Relaxed structures: Ca2Au3Al4Si2

Films of Ca2Au3Al4Si2 with (110) faces were cut to different thicknesses. Each has the bulk's composition, and bare surfaces. Indices refer to the conventional cell of the ordered crystal (Cmmm). The in-plane lattice was held at the bulk's, and all atoms relaxed.

Ca2Au3Al4Si2 (Cmmm), relaxed in PBEsol (VASP):
{"group": "Cmmm", "cell": {"a": 4.112, "b": 24.391, "c": 4.235}, "sites": [["Al", "4i", 0, 0.4362, 0], ["Al", "4j", 0, 0.0614, 0.5], ["Au", "2a", 0, 0, 0], ["Au", "4j", 0, 0.375, 0.5], ["Ca", "4i", 0, 0.1772, 0], ["Si", "4j", 0, 0.2753, 0.5]]}

The (110) surface of Ca2Au3Al4Si2 (Cmmm), 4.1 Å film, relaxed in r2SCAN (VASP):
11
Lattice="4.2639 0 0 0 12.3948 0 0 0 16.5372" pbc="T T F"
Al 0 1.471 6.75
Au 2.132 2.83 6.99
Si 2.132 5.223 7.16
Ca 0 7.269 7.445
Al 2.132 0.636 8.135
Au 0 11.71 8.269
Al 2.132 10.389 8.403
Ca 0 3.756 9.092
Si 2.132 5.802 9.377
Au 2.132 8.195 9.547
Al 0 9.554 9.788

The (110) surface of Ca2Au3Al4Si2 (Cmmm), 4.1 Å film, relaxed in PBEsol (VASP):
11
Lattice="4.235 0 0 0 12.3678 0 0 0 16.5372" pbc="T T F"
Al 0 1.455 6.77
Au 2.117 2.825 7.012
Si 2.117 5.213 7.153
Ca 0 7.238 7.457
Al 2.117 0.67 8.266
Al 2.117 10.331 8.272
Au 0 11.684 8.269
Ca 0 3.763 9.08
Si 2.117 5.788 9.384
Au 2.117 8.176 9.525
Al 0 9.546 9.767

The (110) surface of Ca2Au3Al4Si2 (Cmmm), 8.1 Å film, relaxed in r2SCAN (VASP):
22
Lattice="4.2639 0 0 0 12.3948 0 0 0 20.5915" pbc="T T F"
Al 0 1.311 6.746
Au 2.132 2.763 7.003
Si 2.132 5.238 7.172
Ca 0 7.451 7.618
Al 2.132 10.22 8.1
Au 0 11.566 8.172
Al 2.132 0.652 8.458
Ca 0 3.697 9.006
Si 2.132 5.931 9.377
Au 2.132 8.365 9.87
Al 0 9.844 10.14
Al 0 0.495 10.451
Au 2.132 1.975 10.721
Si 2.132 4.409 11.214
Ca 0 6.643 11.586
Al 2.132 9.688 12.134
Au 0 11.169 12.419
Al 2.132 0.12 12.492
Ca 0 2.889 12.974
Si 2.132 5.102 13.42
Au 2.132 7.576 13.589
Al 0 9.029 13.845

The (110) surface of Ca2Au3Al4Si2 (Cmmm), 8.1 Å film, relaxed in PBEsol (VASP):
22
Lattice="4.235 0 0 0 12.3678 0 0 0 20.5915" pbc="T T F"
Al 0 1.326 6.764
Au 2.117 2.776 7.036
Si 2.117 5.236 7.164
Ca 0 7.425 7.651
Al 2.117 10.164 8.087
Au 0 11.525 8.162
Al 2.117 0.645 8.468
Ca 0 3.705 9.019
Si 2.117 5.921 9.379
Au 2.117 8.333 9.886
Al 0 9.825 10.147
Al 0 0.492 10.445
Au 2.117 1.984 10.705
Si 2.117 4.397 11.212
Ca 0 6.613 11.573
Al 2.117 9.673 12.123
Au 0 11.16 12.43
Al 2.117 0.153 12.505
Ca 0 2.893 12.94
Si 2.117 5.081 13.427
Au 2.117 7.542 13.556
Al 0 8.991 13.827

The (110) surface of Ca2Au3Al4Si2 (Cmmm), 12.2 Å film, relaxed in r2SCAN (VASP):
33
Lattice="4.2639 0 0 0 12.3948 0 0 0 24.6457" pbc="T T F"
Al 0 1.391 6.715
Au 2.132 2.804 6.997
Si 2.132 5.24 7.277
Ca 0 7.44 7.599
Al 2.132 10.233 8.025
Au 0 11.619 8.121
Al 2.132 0.671 8.405
Ca 0 3.706 9.054
Si 2.132 5.951 9.468
Au 2.132 8.375 9.806
Al 0 9.847 10.017
Al 0 0.448 10.44
Au 2.132 1.927 10.719
Si 2.132 4.374 11.234
Ca 0 6.815 11.677
Al 2.132 9.57 12.098
Au 0 11.025 12.323
Al 2.132 0.085 12.548
Ca 0 2.84 12.969
Si 2.132 5.281 13.411
Au 2.132 7.728 13.927
Al 0 9.207 14.206
Al 0 12.202 14.628
Au 2.132 1.28 14.839
Si 2.132 3.704 15.178
Ca 0 5.949 15.592
Al 2.132 8.984 16.241
Au 0 10.43 16.525
Al 2.132 11.817 16.621
Ca 0 2.215 17.047
Si 2.132 4.415 17.369
Au 2.132 6.851 17.649
Al 0 8.264 17.93

The (110) surface of Ca2Au3Al4Si2 (Cmmm), 12.2 Å film, relaxed in PBEsol (VASP):
33
Lattice="4.235 0 0 0 12.3678 0 0 0 24.6457" pbc="T T F"
Al 0 1.397 6.724
Au 2.117 2.806 7.023
Si 2.117 5.231 7.273
Ca 0 7.407 7.635
Al 2.117 10.179 8.004
Au 0 11.581 8.115
Al 2.117 0.669 8.433
Ca 0 3.71 9.067
Si 2.117 5.935 9.475
Au 2.117 8.345 9.811
Al 0 9.822 10.022
Al 0 0.45 10.443
Au 2.117 1.94 10.718
Si 2.117 4.36 11.239
Ca 0 6.788 11.675
Al 2.117 9.528 12.098
Au 0 11.001 12.323
Al 2.117 0.106 12.547
Ca 0 2.846 12.971
Si 2.117 5.274 13.406
Au 2.117 7.694 13.927
Al 0 9.184 14.203
Al 0 12.179 14.624
Au 2.117 1.289 14.834
Si 2.117 3.698 15.171
Ca 0 5.924 15.579
Al 2.117 8.965 16.213
Au 0 10.42 16.531
Al 2.117 11.823 16.642
Ca 0 2.227 17.011
Si 2.117 4.403 17.373
Au 2.117 6.828 17.623
Al 0 8.237 17.922
